Relaxed structures: MgS/Al0.6875Ga0.3125As on Ge(110)

Each layer is strained to the substrate's lattice, and an alloy is one quasirandom cell.

A superlattice of the two layers (Al22As32Ga10Mg32S32), relaxed in r2SCAN:
128
Lattice="7.9903 0 0 0 11.3 0 0 0 31.9844" pbc="T T T"
S 1.995 4.112 0.974
S 5.995 4.112 0.975
Mg 0 5.563 1
Mg 3.995 5.556 1.001
S 1.999 9.767 0.98
S 5.991 9.767 0.979
Mg 0 11.192 0.986
Mg 3.995 11.197 0.988
S 0 1.253 3.023
S 3.995 1.255 3.025
Mg 1.997 2.646 2.975
Mg 5.994 2.645 2.976
S 0 6.907 3.031
S 3.995 6.905 3.028
Mg 1.998 8.311 2.964
Mg 5.993 8.311 2.963
S 1.998 4.07 4.967
S 5.993 4.07 4.967
Mg 0 5.48 5.007
Mg 3.995 5.48 5.006
S 1.998 9.72 4.969
S 5.993 9.72 4.969
Mg 0 11.129 5.002
Mg 3.995 11.129 5.003
S 0 1.245 6.993
S 3.995 1.246 6.994
Mg 1.998 2.656 6.965
Mg 5.993 2.656 6.965
S 0 6.896 6.996
S 3.995 6.895 6.996
Mg 1.998 8.307 6.966
Mg 5.993 8.307 6.966
S 1.998 4.069 8.963
S 5.993 4.069 8.963
Mg 0 5.48 8.988
Mg 3.995 5.48 8.988
S 1.998 9.719 8.964
S 5.993 9.719 8.963
Mg 0 11.131 8.987
Mg 3.995 11.131 8.987
Mg 5.993 2.65 10.949
Mg 5.993 8.301 10.95
S 0 1.241 10.99
S 3.995 1.241 10.99
Mg 1.998 2.65 10.95
S 0 6.892 10.99
S 3.995 6.891 10.99
Mg 1.998 8.301 10.95
S 1.998 4.072 12.933
S 5.993 4.073 12.931
S 1.998 9.724 12.932
S 5.993 9.724 12.931
Mg 0.001 5.47 12.98
Mg 3.995 5.471 12.982
Mg 0 11.122 12.983
Mg 3.995 11.121 12.982
S -0.001 1.284 14.983
S 3.996 1.284 14.981
Mg 1.998 2.735 14.976
Mg 5.993 2.735 14.973
S 0.001 6.935 14.977
S 3.995 6.935 14.98
Mg 1.998 8.387 14.975
Mg 5.993 8.383 14.972
As 5.993 4.362 16.949
As 5.993 10.012 16.945
Al 3.996 0.089 16.986
Al 7.989 0.089 16.989
As 1.997 4.365 16.952
Al 3.997 5.738 16.983
Al 7.989 5.74 16.98
As 1.998 10.016 16.95
As 0 1.585 18.933
As 3.995 1.583 18.93
As 0.003 7.231 18.926
As 3.991 7.234 18.929
Al 1.999 3.005 18.967
Al 5.991 3.005 18.966
Al 1.995 8.656 18.964
Ga 5.993 8.652 18.968
Ga 0 0.163 20.946
Al 3.993 0.175 20.944
Ga 3.996 5.82 20.941
Al 7.989 5.825 20.938
As 1.993 4.403 20.974
As 5.996 4.403 20.974
As 2.002 10.053 20.97
As 5.987 10.055 20.972
As 0 7.224 22.949
As 3.996 1.579 22.953
As 7.989 1.58 22.954
Al 1.999 2.995 22.974
Al 5.991 2.995 22.973
As 3.995 7.226 22.952
Ga 1.996 8.644 22.969
Ga 5.994 8.642 22.969
Al 0.001 0.165 24.954
Al 3.994 0.168 24.955
As 1.996 4.404 24.981
As 5.995 4.402 24.98
Al 3.997 5.814 24.956
Al 7.989 5.821 24.955
As 1.999 10.055 24.977
As 5.992 10.056 24.974
As 0 1.582 26.954
As 3.995 1.578 26.958
Al 1.999 2.996 26.99
Al 5.991 2.996 26.99
As 0.003 7.227 26.956
As 3.99 7.229 26.953
Al 1.995 8.647 26.981
Ga 5.993 8.641 26.979
Ga -0.001 0.19 28.971
Al 3.993 0.197 28.978
As 1.994 4.404 29.004
As 5.996 4.403 29.005
Ga 3.996 5.827 28.958
Al 7.989 5.829 28.961
As 2.001 10.07 28.985
As 5.988 10.071 28.983
Ga 1.998 8.551 30.899
Ga 5.993 8.551 30.897
As -0.001 1.538 30.998
As 3.996 1.54 30.999
Al 1.998 2.915 30.955
Al 5.992 2.915 30.956
As 0 7.174 30.987
As 3.996 7.171 30.988
